Relaxed point defects in Ni7Si (Fm-3m)

Each is one defect in a periodic cell, named by the atoms that it adds and removes. Nearby atoms may have rearranged, and its site needn't be the most stable one. Unless it was free, the lattice is the bulk crystal's, which may come from another functional.

One Ni vacancy (Ni55Si8, net moment 26.2 μB), relaxed in r2SCAN:
63
Lattice="6.95 0 -6.95 -6.95 -6.95 0 0 6.95 -6.95" pbc="T T T"
Ni 0 -1.732 -12.164
Ni 3.454 1.737 -12.162
Ni 5.208 3.474 -12.163
Ni -1.699 0.021 -12.145
Ni 1.699 0.021 -12.145
Si 0 0.01 -10.434
Ni 3.466 0.005 -10.43
Ni -1.699 1.72 -10.446
Ni 1.699 1.72 -10.446
Ni 5.208 1.737 -10.426
Si 3.458 3.47 -10.429
Ni 1.738 5.205 -10.429
Ni 5.21 5.211 -10.426
Ni 0 -5.214 -8.682
Ni 0 -1.737 -8.687
Ni -5.212 0.004 -8.679
Ni -1.74 0.001 -8.686
Ni 1.74 0.001 -8.686
Ni 5.212 0.004 -8.679
Ni 0 1.739 -8.693
Ni 3.475 1.737 -8.687
Ni 1.738 3.471 -8.695
Ni 5.21 3.474 -8.689
Ni 3.471 5.212 -8.687
Si 0 3.478 -6.953
Ni 0 -6.929 -6.929
Ni -1.699 -5.195 -6.929
Ni 1.699 -5.195 -6.929
Ni -3.466 -3.48 -6.945
Si 0 -3.485 -6.94
Ni 3.466 -3.48 -6.945
Ni -5.212 -1.73 -6.946
Ni -1.74 -1.736 -6.949
Ni 1.74 -1.736 -6.949
Ni 5.212 -1.73 -6.946
Si -3.492 0.005 -6.945
Ni 0 0 -6.95
Si 3.492 0.005 -6.945
Ni -1.742 1.738 -6.949
Ni 1.742 1.738 -6.949
Ni -3.454 -5.212 -5.212
Ni -5.208 -3.476 -5.213
Ni -1.699 -3.496 -5.23
Ni 1.699 -3.496 -5.23
Ni -3.475 -1.737 -5.212
Ni 0 -1.743 -5.211
Ni 3.475 -1.737 -5.212
Ni -1.742 0.001 -5.212
Ni 1.742 0.001 -5.212
Ni 0 1.737 -5.212
Ni -3.466 -6.945 -3.48
Ni -5.208 -5.213 -3.476
Si -3.458 -3.479 -3.479
Ni 0 -3.496 -3.496
Ni -5.21 -1.739 -3.476
Ni -1.738 -1.745 -3.479
Si 0 -0.003 -3.472
Ni 0 3.475 -3.475
Ni -3.475 -5.212 -1.737
Ni -5.21 -3.476 -1.739
Ni -1.738 -3.479 -1.745
Ni -3.471 -1.737 -1.737
Ni 0 -1.737 -1.737

One Si vacancy (Ni56Si7, net moment 28.8 μB), relaxed in r2SCAN:
63
Lattice="6.95 0 -6.95 -6.95 -6.95 0 0 6.95 -6.95" pbc="T T T"
Ni 3.475 3.475 -13.856
Ni 3.475 1.747 -12.153
Ni 1.747 3.475 -12.153
Ni 5.203 3.475 -12.153
Ni 3.475 5.203 -12.153
Si 0 0 -10.425
Ni 3.475 0.044 -10.425
Ni 1.747 1.747 -10.425
Ni 5.203 1.747 -10.425
Ni 0.044 3.475 -10.425
Ni 6.906 3.475 -10.425
Ni 1.747 5.203 -10.425
Ni 5.203 5.203 -10.425
Ni 3.475 6.906 -10.425
Ni -0.001 -1.74 -8.69
Ni -1.74 -0.001 -8.69
Ni 1.74 0.001 -8.69
Ni 0.001 1.74 -8.69
Ni 3.475 1.747 -8.697
Ni 1.747 3.475 -8.697
Ni 5.203 3.475 -8.697
Ni 3.475 5.203 -8.697
Ni -1.74 -1.74 -6.951
Ni 1.74 1.74 -6.951
Ni 5.21 1.74 -6.951
Ni 3.475 3.475 -6.994
Ni 1.74 5.21 -6.951
Si 0 -3.475 -6.95
Ni 1.74 -1.74 -6.949
Si -3.475 0 -6.95
Ni 0 0 -6.95
Si 3.475 0 -6.95
Ni -1.74 1.74 -6.949
Si 0 3.475 -6.95
Ni 0.001 -5.21 -5.21
Ni -1.738 -3.475 -5.212
Ni -3.475 -1.738 -5.212
Ni 0.001 -1.74 -5.21
Ni -5.21 0.001 -5.21
Ni -1.74 0.001 -5.21
Ni 1.74 -0.001 -5.21
Ni 5.21 -0.001 -5.21
Ni -0.001 1.74 -5.21
Ni 3.475 1.738 -5.212
Ni 1.738 3.475 -5.212
Ni -0.001 5.21 -5.21
Ni -1.738 -5.212 -3.475
Si -3.475 -3.475 -3.475
Ni -5.212 -1.738 -3.475
Ni -1.738 -1.738 -3.475
Si 0 0 -3.475
Ni 1.738 1.738 -3.475
Ni -3.475 -5.212 -1.738
Ni -5.212 -3.475 -1.738
Ni -1.738 -3.475 -1.738
Ni -3.475 -1.738 -1.738
Ni 0.001 -1.74 -1.74
Ni -1.74 0.001 -1.74
Ni 1.74 -0.001 -1.74
Ni -0.001 1.74 -1.74
Ni -5.21 -5.21 0.001
Ni -1.74 -1.74 0.001
Ni 0 0 0
